Relaxed structures from a DFT study of these cases:
- MoCl5 adsorbed on a full inhibitor layer of butylphosphonic acid (bound by BuPO3H2 + OH* → PC4H10O3* + H2O; 4.7 per nm²) on amorphous Ta2O5 with 4.7 OH per nm²
- the reaction [C4H9O3P]H* + MoCl5 → [C4H9O3P]MoCl4* + HCl at a full inhibitor layer of butylphosphonic acid (bound by BuPO3H2 + OH* → PC4H10O3* + H2O; 4.7 per nm²) on amorphous Ta2O5 with 4.7 OH per nm²
- the reaction MoCl5 → MoCl4* + Cl* at a full inhibitor layer of butylphosphonic acid (bound by BuPO3H2 + OH* → PC4H10O3* + H2O; 4.7 per nm²) on amorphous Ta2O5 with 4.7 OH per nm²
- MoCl5 adsorbed on a full inhibitor layer of butylphosphonic acid (bound by BuPO3H2 + OH* → PC4H10O3* + H2O; 4.7 per nm²), less one molecule per cell, on amorphous Ta2O5 with 4.7 OH per nm²
- the reaction [C4H9O3P]H* + MoCl5 → [C4H9O3P]MoCl4* + HCl at a full inhibitor layer of butylphosphonic acid (bound by BuPO3H2 + OH* → PC4H10O3* + H2O; 4.7 per nm²), less one molecule per cell, on amorphous Ta2O5 with 4.7 OH per nm²
- the reaction O-H* + MoCl5 → O-MoCl4* + HCl at a full inhibitor layer of butylphosphonic acid (bound by BuPO3H2 + OH* → PC4H10O3* + H2O; 4.7 per nm²), less one molecule per cell, on amorphous Ta2O5 with 4.7 OH per nm²

They can include metastable forms and reference structures, such as a clean host or a free molecule. Learned potentials proposed many of the starting structures, and made any amorphous part.

A slab (C24Cl4H65MoO78P6Ta24, net moment 1 μB), relaxed in r2SCAN+rVV10 with the first 49 atoms held:
202
Lattice="11.1278 0 0 -0.443 11.4116 0 0 0 35" pbc="T T F"
H 3.724 9.519 6
H 2.882 7.387 6.176
O 2.842 9.295 6.318
O 2.924 6.495 6.567
H 0.595 9.244 6.573
H 1.854 0.684 7.546
O 0.745 9.534 7.479
H 6.773 5.905 7.679
O 9.882 7.999 7.74
O 7.698 6.181 7.752
O 4.599 10.291 7.785
O 2.536 0.328 8.125
O 4.84 5.154 8.054
Ta 2.679 9.712 8.248
Ta 3.183 6.081 8.387
O 7.596 0.341 8.471
O 9.711 10.951 8.577
H 5.228 4.593 8.747
O 1.61 5.16 8.701
O 10.525 2.332 8.774
O 10.202 5.142 8.752
Ta 9.133 6.652 8.841
O 3.209 7.957 8.753
Ta 5.841 0.005 9.033
O 1.934 2.64 8.963
Ta 10.502 9.309 9.037
O 4.866 1.625 9.154
Ta 9.224 1.087 9.33
Ta 0.371 3.85 9.551
O 7.918 2.576 9.663
O 1.227 9.525 9.707
Ta 3.028 1.444 9.814
O 8.508 8.423 9.819
O 3.427 10.754 9.916
O -0.254 7.551 10.129
O 3.652 5.793 10.381
O 8.093 5.995 10.474
O 5.946 4.169 10.618
O 5.814 10.594 10.649
Ta 7.89 4.029 10.814
O 9.86 3.814 10.904
O 9.649 0.663 11.041
O 5.704 8.032 10.97
O 10.435 9.963 11.014
O 1.763 1.004 11.234
O 3.557 2.826 11.165
O 1.224 3.877 11.188
Ta 7.494 7.897 11.373
O 2.809 8.551 11.393
Ta 0.794 8.442 11.532
Ta 4.3 4.593 11.567
Ta 4.35 9.544 11.61
Ta -0.258 11.361 12.269
O 1.303 6.803 12.413
O 10.024 7.954 12.515
O -0.073 1.972 12.554
O 8.027 3.651 12.617
O 7.586 9.361 12.593
Ta 1.985 2.611 12.685
O 3.782 11.032 12.695
O 0.87 9.868 12.824
O 7.69 6.701 12.932
Ta 10.043 3.493 13.026
O 2.865 4.618 12.967
O 5.399 5.258 12.998
O 10.5 5.338 13.183
O 4.863 8.73 13.292
O 9.51 11.108 13.536
O 3.6 2.225 13.644
O 1.669 0.784 13.704
O 0.862 3.669 13.889
Ta 1.399 5.672 13.916
Ta 9.66 6.987 14.039
Ta 3.498 0.393 14.308
Ta 6.643 5.708 14.315
Ta 8.182 10.021 14.318
O 2.883 6.87 14.575
O 9.32 3.057 14.694
O 0.18 7.062 14.832
O 8.55 5.52 14.921
Ta 4.058 8.218 14.916
O 8.609 8.344 14.98
O 3.184 9.872 14.981
O 5.205 0.971 15.213
O 5.818 7.095 15.205
O 6.632 10.605 15.197
O 6.589 4.188 15.485
O 1.334 5.049 15.911
O 9.178 10.732 15.988
O 2.839 0.738 16.234
Ta 8.327 3.772 16.222
O 7.654 1.918 16.255
Ta 6.429 0.528 16.515
O 10.243 4.088 16.831
H 6.36 7.491 16.928
O 4.264 8.166 16.907
P 0.405 4.869 17.103
O 8.102 5.469 17.342
P 8.823 10.448 17.44
O 4.364 11.04 17.429
P 3.319 0.035 17.509
O -0.041 6.246 17.693
H 0.705 6.915 17.711
H 8.169 8.399 17.659
H 1.96 9.239 17.707
O 7.378 10.893 17.737
O 6.834 7.557 17.791
O 8.992 8.942 17.794
O 1.934 10.28 17.824
H 1.195 2.888 17.933
O 1.984 7.853 17.89
H -0.135 11.09 17.879
P 3.461 7.572 18.089
O 3.661 6.044 18.197
C 1.271 3.906 18.322
H 2.324 4.189 18.299
H 10.303 0.904 18.421
O 6.101 1.605 18.382
H 4.64 5.735 18.402
P 7.211 6.107 18.387
C 10.067 11.239 18.44
O 8.059 3.228 18.45
O 5.962 5.351 18.709
H 1.975 1.354 18.846
H 3.603 2.028 18.803
C 3.037 1.101 18.916
P 7.139 2.319 19.216
H 4.214 9.445 19.299
H 9.252 6.612 19.437
C 4.125 8.382 19.536
H 0.687 9.311 19.472
H 5.149 8.013 19.631
H 8.425 0.457 19.67
C 0.685 4.042 19.731
H 10.724 4.166 19.679
H 10.267 8.557 19.716
C 8.228 6.501 19.81
C 10.225 10.713 19.871
H 1.156 6.13 19.973
C -0.221 9.365 20.069
H 8.161 8.624 20.172
H 2.511 10.805 20.238
C 3.291 0.434 20.272
C 8.039 1.242 20.31
H 0.86 3.113 20.281
H 0.115 0.049 20.424
O 6.275 3.157 20.393
H 8.216 5.588 20.417
H 9.257 10.666 20.374
H 4.366 0.415 20.483
H 10.022 2.053 20.481
C 1.303 5.192 20.517
H 2.388 5.037 20.565
C 7.805 7.709 20.651
H 6.719 7.796 20.684
H 2.321 8.527 20.691
C 3.336 8.149 20.818
H 7.305 0.763 20.963
H 3.24 7.076 21.002
H 1.475 1.165 21.115
C 9.133 1.963 21.11
H 8.838 2.997 21.32
C 2.538 1.169 21.376
H 2.83 2.222 21.356
C 0.113 9.183 21.542
Cl 5.48 5.81 21.685
H 0.416 8.161 21.77
H 0.933 9.841 21.825
C 0.74 5.311 21.924
H 10.786 5.478 21.905
H 3.959 9.895 21.916
H 5.057 8.543 22.03
C 3.996 8.807 22.024
Mo 5.867 3.606 22.114
H 9.413 7.516 22.056
C 8.327 7.622 22.078
H 9.874 0.285 22.25
H 10.393 9.433 22.182
C 9.495 1.293 22.435
H 8.163 9.763 22.43
H 0.922 4.401 22.499
H 1.2 6.138 22.471
H 7.944 6.708 22.539
H 0.317 2.22 22.634
C 2.706 0.608 22.78
C 7.921 8.819 22.927
H 1.843 11.019 22.87
H 8.595 1.177 23.04
Cl 6.054 1.447 22.969
H 3.754 0.549 23.064
H 6.846 8.821 23.114
C 10.53 2.09 23.213
Cl 3.857 3.69 23.171
C 3.37 8.387 23.347
H 2.305 8.625 23.378
H 2.204 1.238 23.513
H 10.155 3.084 23.462
Cl 7.548 4.202 23.486
H 3.473 7.309 23.495
H 8.424 8.815 23.896
H 10.795 1.588 24.146
H 3.847 8.89 24.19

A slab (C20Cl5H57MoO76P5Ta24, net moment 1 μB), relaxed in r2SCAN+rVV10 with the first 49 atoms held:
188
Lattice="11.1278 0 0 -0.443 11.4116 0 0 0 32.5" pbc="T T F"
H 3.724 9.519 6
H 2.882 7.387 6.176
O 2.842 9.295 6.318
O 2.924 6.495 6.567
H 0.595 9.244 6.573
H 1.854 0.684 7.546
O 0.745 9.534 7.479
H 6.773 5.905 7.679
O 9.882 7.999 7.74
O 7.698 6.181 7.752
O 4.599 10.291 7.785
O 2.536 0.328 8.125
O 4.84 5.154 8.054
Ta 2.679 9.712 8.248
Ta 3.183 6.081 8.387
O 7.596 0.341 8.471
O 9.711 10.951 8.577
H 5.228 4.593 8.747
O 1.61 5.16 8.701
O 10.525 2.332 8.774
O 10.202 5.142 8.752
Ta 9.133 6.652 8.841
O 3.209 7.957 8.753
Ta 5.841 0.005 9.033
O 1.934 2.64 8.963
Ta 10.502 9.309 9.037
O 4.866 1.625 9.154
Ta 9.224 1.087 9.33
Ta 0.371 3.85 9.551
O 7.918 2.576 9.663
O 1.227 9.525 9.707
Ta 3.028 1.444 9.814
O 8.508 8.423 9.819
O 3.427 10.754 9.916
O -0.254 7.551 10.129
O 3.652 5.793 10.381
O 8.093 5.995 10.474
O 5.946 4.169 10.618
O 5.814 10.594 10.649
Ta 7.89 4.029 10.814
O 9.86 3.814 10.904
O 9.649 0.663 11.041
O 5.704 8.032 10.97
O 10.435 9.963 11.014
O 1.763 1.004 11.234
O 3.557 2.826 11.165
O 1.224 3.877 11.188
Ta 7.494 7.897 11.373
O 2.809 8.551 11.393
Ta 0.8 8.448 11.532
Ta 4.316 4.609 11.585
Ta 4.328 9.56 11.586
Ta -0.26 11.353 12.295
O 1.323 6.802 12.397
O 7.597 9.419 12.53
O -0.069 1.974 12.554
O 8.052 3.72 12.613
O 10.111 7.985 12.56
O 3.677 11.026 12.645
Ta 1.991 2.603 12.686
O 0.946 9.9 12.781
Ta 10.121 3.579 12.933
O 2.89 4.642 12.962
O 5.454 5.276 13.005
O 7.749 6.788 12.993
O 10.497 5.408 13.245
O 4.834 8.763 13.261
O 1.649 0.791 13.745
O 3.533 2.26 13.693
O 9.693 11.006 13.705
O 0.864 3.71 13.864
Ta 1.454 5.71 13.915
O 7.77 0.675 13.996
H 8.412 1.404 13.972
Ta 9.718 7.117 14.133
Ta 8.044 10.125 14.209
Ta 3.486 0.352 14.291
Ta 6.66 5.783 14.364
O 2.952 6.956 14.506
O 9.318 3.034 14.556
O 5.276 0.949 14.757
O 0.26 7.074 14.893
Ta 4.146 8.256 14.93
O 8.806 8.592 15.001
O 8.578 5.691 15.086
O 3.259 9.928 15.056
O 5.796 7.151 15.241
O 6.419 10.087 15.224
O 6.702 4.37 15.588
H -0.381 9.85 15.613
Ta 6.712 0.587 15.812
O 1.619 5.042 15.872
H 0.615 0.745 15.976
Ta 8.592 3.834 16.154
O 3.206 0.807 16.346
O 8.323 11.38 16.277
O 7.348 2.243 16.364
O 10.346 4.777 16.626
H 1.067 9.868 16.574
C -0.002 10.086 16.605
C 0.279 0.175 16.848
O 9.766 2.282 16.95
O 3.979 8.179 17.014
P 0.677 4.951 17.065
P 9.763 0.772 17.171
O 5.485 0.212 17.318
H 5.855 3.387 17.422
H 10.584 8.167 17.362
H 1.184 2.719 17.541
P 3.949 0.3 17.583
H 6.705 7.777 17.646
H 9.376 9.398 17.644
H 3.285 9.52 17.559
H 0.884 0.51 17.694
O 4.397 5.844 17.651
C 10.455 9.21 17.654
O 0.84 6.31 17.829
O 8.129 4.29 18.067
H 4.863 5.127 18.138
O 2.991 10.326 18.057
C 1.165 3.625 18.152
P 4.466 7.307 18.194
O 5.754 3.617 18.369
H 2.195 3.847 18.449
C 6.144 7.767 18.587
O 9.388 0.495 18.657
H 6.152 9.933 18.656
H 3.82 2.335 18.809
H 0.73 6.324 18.805
H 8.697 1.164 19
C 3.696 1.276 19.035
H 10.355 3.32 19.058
P 7.212 3.547 19.077
H 0.953 9.172 19.082
C -0.108 9.423 19.051
H 6.562 6.962 19.195
H 2.653 1.111 19.312
O 7.631 2.158 19.4
C 0.26 3.464 19.381
O 3.545 7.527 19.389
C 6.251 9.095 19.35
H 8.382 9.353 19.407
H -0.219 10.458 19.385
H 0.694 1.382 19.687
H 10.509 8.801 19.786
H 5.657 1.108 19.916
H 0.287 4.381 19.977
H 5.421 9.178 20.057
C 7.566 9.205 20.114
C 4.632 0.828 20.166
H 4.17 11.149 20.244
C 0.687 2.306 20.275
H 6.69 5.516 20.329
H 1.71 2.486 20.614
C 7.017 4.503 20.565
Cl 3.456 4.869 20.639
H 7.762 8.256 20.628
H 7.269 11.283 20.668
H 9.142 4.855 20.8
Cl 0.775 6.741 20.842
H 6.195 4.041 21.122
C 7.55 10.335 21.131
H 9.897 1.852 21.172
Mo 3.071 7.066 21.349
H 4.182 2.508 21.435
C 8.296 4.514 21.406
C 4.248 1.419 21.516
C 10.915 2.1 21.481
Cl 2.683 9.304 21.558
H 8.532 10.467 21.59
H 8.523 3.489 21.705
H 3.245 1.074 21.794
H 6.828 10.126 21.924
Cl 5.292 7.292 21.963
H 0.154 1.281 22.103
H 10.876 3 22.1
H 6.249 1.387 22.347
H 8.05 6.436 22.341
C 5.243 1.043 22.604
C 8.18 5.393 22.646
H 4.847 11.371 22.732
H 10.314 5.532 23.018
H 7.272 5.123 23.197
Cl 2.589 6.438 23.47
H 4.968 1.483 23.563
C 9.398 5.266 23.551
H 9.508 4.242 23.916
H 9.316 5.922 24.418

A slab (C20Cl5H57MoO76P5Ta24, net moment 1 μB), relaxed in r2SCAN+rVV10 with the first 49 atoms held:
188
Lattice="11.1278 0 0 -0.443 11.4116 0 0 0 32.5" pbc="T T F"
H 3.724 9.519 6
H 2.882 7.387 6.176
O 2.842 9.295 6.318
O 2.924 6.495 6.567
H 0.595 9.244 6.573
H 1.854 0.684 7.546
O 0.745 9.534 7.479
H 6.773 5.905 7.679
O 9.882 7.999 7.74
O 7.698 6.181 7.752
O 4.599 10.291 7.785
O 2.536 0.328 8.125
O 4.84 5.154 8.054
Ta 2.679 9.712 8.248
Ta 3.183 6.081 8.387
O 7.596 0.341 8.471
O 9.711 10.951 8.577
H 5.228 4.593 8.747
O 1.61 5.16 8.701
O 10.525 2.332 8.774
O 10.202 5.142 8.752
Ta 9.133 6.652 8.841
O 3.209 7.957 8.753
Ta 5.841 0.005 9.033
O 1.934 2.64 8.963
Ta 10.502 9.309 9.037
O 4.866 1.625 9.154
Ta 9.224 1.087 9.33
Ta 0.371 3.85 9.551
O 7.918 2.576 9.663
O 1.227 9.525 9.707
Ta 3.028 1.444 9.814
O 8.508 8.423 9.819
O 3.427 10.754 9.916
O -0.254 7.551 10.129
O 3.652 5.793 10.381
O 8.093 5.995 10.474
O 5.946 4.169 10.618
O 5.814 10.594 10.649
Ta 7.89 4.029 10.814
O 9.86 3.814 10.904
O 9.649 0.663 11.041
O 5.704 8.032 10.97
O 10.435 9.963 11.014
O 1.763 1.004 11.234
O 3.557 2.826 11.165
O 1.224 3.877 11.188
Ta 7.494 7.897 11.373
O 2.809 8.551 11.393
Ta 0.799 8.449 11.533
Ta 4.31 4.615 11.575
Ta 4.336 9.549 11.596
Ta -0.256 11.358 12.296
O 1.33 6.805 12.418
O 10.087 7.984 12.548
O 7.552 9.459 12.499
O 11.041 1.984 12.57
O 8.06 3.732 12.625
O 3.686 11.022 12.629
Ta 1.999 2.605 12.697
O 0.953 9.904 12.771
O 5.428 5.416 12.906
Ta 10.103 3.573 12.976
O 2.901 4.637 12.984
O 7.771 6.811 12.967
O 10.492 5.4 13.291
O 4.872 8.792 13.297
O 1.635 0.799 13.725
O 3.564 2.225 13.675
O 9.705 10.957 13.705
O 0.88 3.717 13.886
Ta 1.473 5.723 13.94
Ta 9.72 7.118 14.135
Ta 8.045 10.088 14.179
Ta 3.475 0.326 14.279
Ta 6.654 5.801 14.287
H 8.639 1.421 14.439
O 8.043 0.647 14.517
O 9.315 3.017 14.629
O 2.978 6.941 14.585
O 5.278 0.79 14.848
O 0.269 7.148 14.848
Ta 4.151 8.284 14.968
O 8.844 8.623 15.019
O 3.154 9.886 15.011
O 8.513 5.728 15.079
O 6.642 4.253 15.305
O 5.826 7.119 15.264
O 6.527 10.081 15.346
O 1.479 5.182 15.932
Ta 6.645 0.523 16.057
Ta 8.395 3.815 16.155
O 3.056 0.794 16.279
O 7.17 2.265 16.416
H 0.077 0.348 16.551
O 10.207 4.71 16.597
O 4.375 8.356 16.983
H 9.647 9.604 17.049
P 0.439 5.184 17.055
H 6.588 7.243 17.059
O 9.459 2.391 17.33
O 5.247 0.132 17.443
O 8.244 0.09 17.379
H 0.211 9.568 17.468
C 10.918 0.106 17.582
P 3.751 0.52 17.608
O 0.211 6.594 17.686
H 0.969 3.083 17.81
O 7.799 4.706 17.809
H 0.981 7.232 17.769
C 10.378 9.996 17.758
P 9.389 0.972 17.878
O 7.122 7.155 17.876
O 2.112 8.352 18.083
H 2.324 9.918 18.124
H 0.558 0.546 18.226
H 4.343 2.723 18.197
O 3.513 6.29 18.207
P 3.536 7.847 18.175
C 1.066 4.063 18.288
H 2.129 4.293 18.385
O 2.549 10.86 18.435
H 4.409 5.866 18.499
H 2.682 2.324 18.607
P 7.063 5.776 18.645
C 3.705 1.957 18.654
O 5.679 5.349 19.016
H 9.956 8.418 19.11
C 9.994 9.51 19.155
H 8.975 9.839 19.387
O 9.294 1.095 19.466
H 10.429 4.02 19.548
H 5.386 8.172 19.627
H 4.26 9.525 19.647
C 0.39 4.081 19.659
H 9.031 6.499 19.743
C 4.326 8.434 19.674
H 8.705 1.812 19.756
C 4.081 1.696 20.113
C 8.095 6.043 20.08
H 0.28 6.182 20.143
H 0.825 9.549 20.08
H 5.104 1.305 20.182
H 0.686 3.164 20.185
C -0.179 9.935 20.265
H -0.106 11.023 20.344
H 8.343 5.036 20.434
H 1.851 5.471 20.4
H 3.419 0.92 20.509
C 0.778 5.284 20.518
H 4.709 3.682 20.666
H 2.981 3.42 20.761
H 2.569 7.927 20.826
C 3.658 7.85 20.923
H 7.332 7.883 20.913
C 3.951 2.953 20.968
H 3.89 6.782 20.972
C 7.435 6.832 21.206
H 10.614 9.559 21.236
H 6.422 6.446 21.364
Cl 6.983 10.822 21.526
Cl 7.649 2.651 21.608
H 3.965 10.601 21.555
C 0.455 5.076 21.989
H 10.53 4.818 22.131
C 4.089 8.532 22.22
H 5.181 8.516 22.291
H 2.491 9.998 22.302
Cl 10.619 1.683 22.43
H 1.055 4.263 22.409
H 9.208 7.188 22.376
C 3.583 9.963 22.352
C 4.052 2.647 22.456
C 8.216 6.741 22.511
H 0.657 5.974 22.577
H 5.002 2.164 22.696
H 8.385 5.683 22.744
Mo 8.593 0.834 22.771
H 3.251 1.972 22.772
H 3.983 3.556 23.058
H 3.721 7.94 23.064
H 3.891 10.409 23.301
H 7.293 8.457 23.46
C 7.492 7.403 23.673
H 6.531 6.918 23.86
Cl 9.069 10.527 23.987
Cl 7.513 1.548 24.59
H 8.079 7.359 24.591

A slab (C20Cl5H57MoO76P5Ta24, net moment 1 μB), relaxed in r2SCAN+rVV10 with the first 49 atoms held:
188
Lattice="11.1278 0 0 -0.443 11.4116 0 0 0 32.5" pbc="T T F"
H 3.724 9.519 6
H 2.882 7.387 6.176
O 2.842 9.295 6.318
O 2.924 6.495 6.567
H 0.595 9.244 6.573
H 1.854 0.684 7.546
O 0.745 9.534 7.479
H 6.773 5.905 7.679
O 9.882 7.999 7.74
O 7.698 6.181 7.752
O 4.599 10.291 7.785
O 2.536 0.328 8.125
O 4.84 5.154 8.054
Ta 2.679 9.712 8.248
Ta 3.183 6.081 8.387
O 7.596 0.341 8.471
O 9.711 10.951 8.577
H 5.228 4.593 8.747
O 1.61 5.16 8.701
O 10.525 2.332 8.774
O 10.202 5.142 8.752
Ta 9.133 6.652 8.841
O 3.209 7.957 8.753
Ta 5.841 0.005 9.033
O 1.934 2.64 8.963
Ta 10.502 9.309 9.037
O 4.866 1.625 9.154
Ta 9.224 1.087 9.33
Ta 0.371 3.85 9.551
O 7.918 2.576 9.663
O 1.227 9.525 9.707
Ta 3.028 1.444 9.814
O 8.508 8.423 9.819
O 3.427 10.754 9.916
O -0.254 7.551 10.129
O 3.652 5.793 10.381
O 8.093 5.995 10.474
O 5.946 4.169 10.618
O 5.814 10.594 10.649
Ta 7.89 4.029 10.814
O 9.86 3.814 10.904
O 9.649 0.663 11.041
O 5.704 8.032 10.97
O 10.435 9.963 11.014
O 1.763 1.004 11.234
O 3.557 2.826 11.165
O 1.224 3.877 11.188
Ta 7.494 7.897 11.373
O 2.809 8.551 11.393
Ta 0.803 8.454 11.532
Ta 4.318 4.613 11.583
Ta 4.329 9.56 11.586
Ta -0.259 11.36 12.294
O 1.341 6.795 12.405
O -0.056 1.982 12.549
O 7.616 9.414 12.525
O 8.051 3.741 12.614
O 10.157 7.988 12.595
O 3.676 11.017 12.647
Ta 1.996 2.61 12.691
O 0.96 9.911 12.77
Ta 10.123 3.579 12.93
O 2.898 4.631 12.969
O 5.453 5.33 12.974
O 7.775 6.793 12.995
O 10.492 5.41 13.232
O 4.83 8.744 13.259
O 1.645 0.795 13.75
O 3.536 2.253 13.694
O 9.702 11.004 13.706
O 0.867 3.724 13.887
Ta 1.457 5.716 13.914
O 7.765 0.652 13.986
H 8.401 1.388 13.964
Ta 9.722 7.101 14.147
Ta 8.053 10.116 14.212
Ta 3.481 0.345 14.295
Ta 6.665 5.783 14.349
O 9.312 2.978 14.522
O 2.962 6.944 14.523
O 5.271 0.938 14.749
O 0.268 7.02 14.925
Ta 4.157 8.254 14.936
O 8.816 8.579 15.005
O 8.572 5.683 15.097
O 3.263 9.921 15.057
O 6.411 10.055 15.194
O 5.779 7.116 15.276
O 6.698 4.298 15.464
H 10.736 9.813 15.641
Ta 6.701 0.558 15.804
H 0.608 0.705 16.005
O 1.744 5.038 15.956
Ta 8.554 3.776 16.112
O 3.207 0.791 16.349
O 7.344 2.202 16.349
O 8.316 11.34 16.263
O 10.405 4.677 16.499
H 1.037 9.821 16.632
C -0.031 10.049 16.639
C 0.257 0.141 16.874
O 9.745 2.25 16.938
H 3.246 5.511 16.92
O 3.872 8.143 17.02
P 0.678 4.872 17.055
P 9.735 0.742 17.171
O 5.483 0.119 17.292
H 10.511 8.141 17.403
H 1.161 2.632 17.548
O 4.01 5.667 17.53
P 3.96 0.289 17.583
H 3.229 9.524 17.617
H 0.853 0.472 17.729
C 10.395 9.19 17.683
H 9.32 9.397 17.657
H 6.507 7.007 17.831
O 0.769 6.22 17.857
O 8.11 4.331 17.964
P 4.154 7.115 18.145
O 2.956 10.346 18.1
C 1.147 3.542 18.152
H 5.609 4.378 18.263
H 6.145 9.39 18.365
H 2.174 3.749 18.468
O 9.325 0.479 18.648
H 4.072 2.365 18.716
C 5.845 7.266 18.663
H 0.571 6.237 18.819
H 8.715 1.213 19.022
C 3.819 1.341 19
H 10.322 3.275 19.017
O 5.894 3.887 19.048
H 0.871 9.129 19.127
C -0.181 9.413 19.082
P 7.465 3.711 19.241
C 6.111 8.682 19.198
H 2.772 1.321 19.311
O 3.219 7.363 19.313
H 8.257 8.73 19.329
C 0.218 3.419 19.365
H -0.261 10.457 19.393
O 7.781 2.283 19.507
H 5.982 6.533 19.463
H 5.781 0.943 19.796
H 0.549 1.33 19.803
H 10.411 8.823 19.825
H 5.275 8.991 19.834
H 0.241 4.354 19.931
C 7.402 8.769 20.007
C 4.743 0.839 20.12
C 0.58 2.292 20.326
H 7.8 5.795 20.324
H 7.244 10.916 20.268
H 4.118 11.185 20.29
C 7.966 4.75 20.601
H 1.604 2.438 20.68
H 9.051 4.621 20.689
H 7.479 7.894 20.66
Cl 3.19 4.808 20.788
Cl 0.499 6.673 20.881
C 7.446 10.025 20.863
H 9.733 2.077 21.199
H 4.763 2.653 21.26
H 8.423 10.156 21.333
C 4.554 1.594 21.427
Mo 2.804 7.01 21.361
Cl 2.48 9.259 21.432
C 10.763 2.245 21.52
H 3.508 1.528 21.747
H 6.691 9.971 21.651
H 6.2 4.561 21.826
C 7.282 4.412 21.924
Cl 5.031 7.24 21.964
H 10.798 3.188 22.075
H 6.509 1.096 22.211
H 11.037 1.444 22.209
H 7.435 3.353 22.155
C 5.462 1.052 22.522
H 5.227 0.009 22.746
H 7.699 6.327 22.806
C 7.809 5.269 23.069
H 8.885 5.093 23.185
H 5.358 1.626 23.444
Cl 2.315 6.548 23.522
H 6.015 5.185 24.275
C 7.084 4.984 24.375
H 7.202 3.938 24.667
H 7.466 5.603 25.188

A slab (C20H57O76P5Ta24), relaxed in r2SCAN+rVV10 with the first 49 atoms held:
182
Lattice="11.1278 0 0 -0.443 11.4116 0 0 0 32.5" pbc="T T F"
H 3.724 9.519 6
H 2.882 7.387 6.176
O 2.842 9.295 6.318
O 2.924 6.495 6.567
H 0.595 9.244 6.573
H 1.854 0.684 7.546
O 0.745 9.534 7.479
H 6.773 5.905 7.679
O 9.882 7.999 7.74
O 7.698 6.181 7.752
O 4.599 10.291 7.785
O 2.536 0.328 8.125
O 4.84 5.154 8.054
Ta 2.679 9.712 8.248
Ta 3.183 6.081 8.387
O 7.596 0.341 8.471
O 9.711 10.951 8.577
H 5.228 4.593 8.747
O 1.61 5.16 8.701
O 10.525 2.332 8.774
O 10.202 5.142 8.752
Ta 9.133 6.652 8.841
O 3.209 7.957 8.753
Ta 5.841 0.005 9.033
O 1.934 2.64 8.963
Ta 10.502 9.309 9.037
O 4.866 1.625 9.154
Ta 9.224 1.087 9.33
Ta 0.371 3.85 9.551
O 7.918 2.576 9.663
O 1.227 9.525 9.707
Ta 3.028 1.444 9.814
O 8.508 8.423 9.819
O 3.427 10.754 9.916
O -0.254 7.551 10.129
O 3.652 5.793 10.381
O 8.093 5.995 10.474
O 5.946 4.169 10.618
O 5.814 10.594 10.649
Ta 7.89 4.029 10.814
O 9.86 3.814 10.904
O 9.649 0.663 11.041
O 5.704 8.032 10.97
O 10.435 9.963 11.014
O 1.763 1.004 11.234
O 3.557 2.826 11.165
O 1.224 3.877 11.188
Ta 7.494 7.897 11.373
O 2.809 8.551 11.393
Ta 0.803 8.454 11.531
Ta 4.316 4.611 11.582
Ta 4.33 9.562 11.58
Ta -0.263 11.359 12.302
O 1.338 6.789 12.401
O -0.06 1.984 12.549
O 7.613 9.416 12.533
O 8.053 3.744 12.618
O 10.153 7.987 12.589
O 3.675 11.027 12.631
Ta 1.995 2.61 12.693
O 0.959 9.911 12.77
Ta 10.118 3.576 12.937
O 2.897 4.624 12.972
O 5.451 5.33 12.964
O 7.78 6.791 12.986
O 10.487 5.406 13.233
O 4.856 8.771 13.246
O 1.635 0.796 13.747
O 3.537 2.242 13.688
O 9.701 10.996 13.72
O 0.867 3.726 13.893
Ta 1.456 5.719 13.914
H 8.423 1.394 14.039
O 7.786 0.656 14.052
Ta 9.719 7.101 14.143
Ta 8.047 10.112 14.218
Ta 3.471 0.331 14.28
Ta 6.673 5.774 14.336
O 9.31 2.959 14.535
O 2.973 6.931 14.507
O 5.258 0.914 14.778
O 0.269 7.031 14.912
Ta 4.167 8.25 14.915
O 8.82 8.581 15.009
O 3.25 9.908 15.026
O 8.57 5.678 15.087
O 5.807 7.128 15.235
O 6.413 10.056 15.215
O 6.7 4.28 15.446
Ta 6.686 0.546 15.843
O 1.712 5.074 15.987
H 10.533 9.703 16.036
Ta 8.543 3.765 16.113
O 3.161 0.757 16.336
H 0.642 0.541 16.376
O 7.33 2.197 16.383
O 8.281 11.338 16.374
O 10.374 4.657 16.485
H 3.326 5.363 16.721
O 9.731 2.246 17.011
O 3.95 8.165 16.959
C -0.245 9.935 17.04
P 0.612 4.966 17.07
H 0.802 9.626 17.074
C 0.154 0.044 17.22
O 4.125 5.634 17.241
O 5.44 0.134 17.331
P 9.648 0.753 17.321
P 3.906 0.273 17.577
H 3.235 9.511 17.606
H 1.158 2.763 17.735
H 10.076 8.091 17.746
O 8.057 4.374 17.949
O 0.467 6.301 17.855
P 3.933 7.014 18.019
H 0.683 0.359 18.125
H 5.508 4.456 18.12
C 10.087 9.134 18.068
H 9.044 9.467 18.071
O 2.93 10.319 18.099
C 1.109 3.723 18.257
H 1.333 6.648 18.264
H 6.276 6.969 18.293
H 3.956 2.375 18.621
H 2.124 3.98 18.585
O 9.127 0.568 18.78
O 2.694 7.05 18.843
H 5.613 9.334 18.783
O 5.77 3.982 18.928
C 3.688 1.37 18.954
C 5.434 7.187 18.963
H 8.527 1.33 19.106
H 10.263 3.512 19.083
H 2.625 1.373 19.205
P 7.33 3.83 19.206
C 0.15 3.68 19.451
H 0.589 8.902 19.477
C 10.671 9.219 19.473
O 7.626 2.425 19.595
C 5.583 8.582 19.577
H 5.413 6.421 19.742
H 7.717 8.485 19.791
H 5.601 0.998 19.866
H 0.155 4.66 19.941
H 10.619 10.236 19.872
H 0.476 1.622 19.988
C 4.547 0.954 20.153
H 7.642 5.976 20.197
H 10.127 8.572 20.166
H 4.704 8.806 20.19
H 6.994 10.85 20.323
C 6.846 8.693 20.422
H 3.884 11.327 20.421
C 0.491 2.605 20.473
C 7.771 4.945 20.534
H 8.847 4.797 20.678
H 1.511 2.765 20.836
H 4.527 2.89 21.073
C 6.995 10.059 21.074
H 6.829 7.916 21.194
H 9.627 2.396 21.298
C 4.331 1.853 21.363
C 10.645 2.593 21.643
H 7.931 10.135 21.629
H 3.282 1.807 21.674
H 5.959 4.895 21.71
C 7.024 4.67 21.837
H 6.173 10.251 21.767
H 7.087 3.603 22.069
H 6.274 1.443 22.224
H 10.648 3.556 22.161
H 10.907 1.824 22.372
C 5.225 1.455 22.529
H 7.515 6.539 22.794
H 4.975 0.454 22.889
C 7.577 5.468 23.013
H 8.643 5.242 23.125
H 5.122 2.146 23.368
H 5.779 5.388 24.221
C 6.844 5.159 24.31
H 6.934 4.101 24.566
H 7.24 5.74 25.144
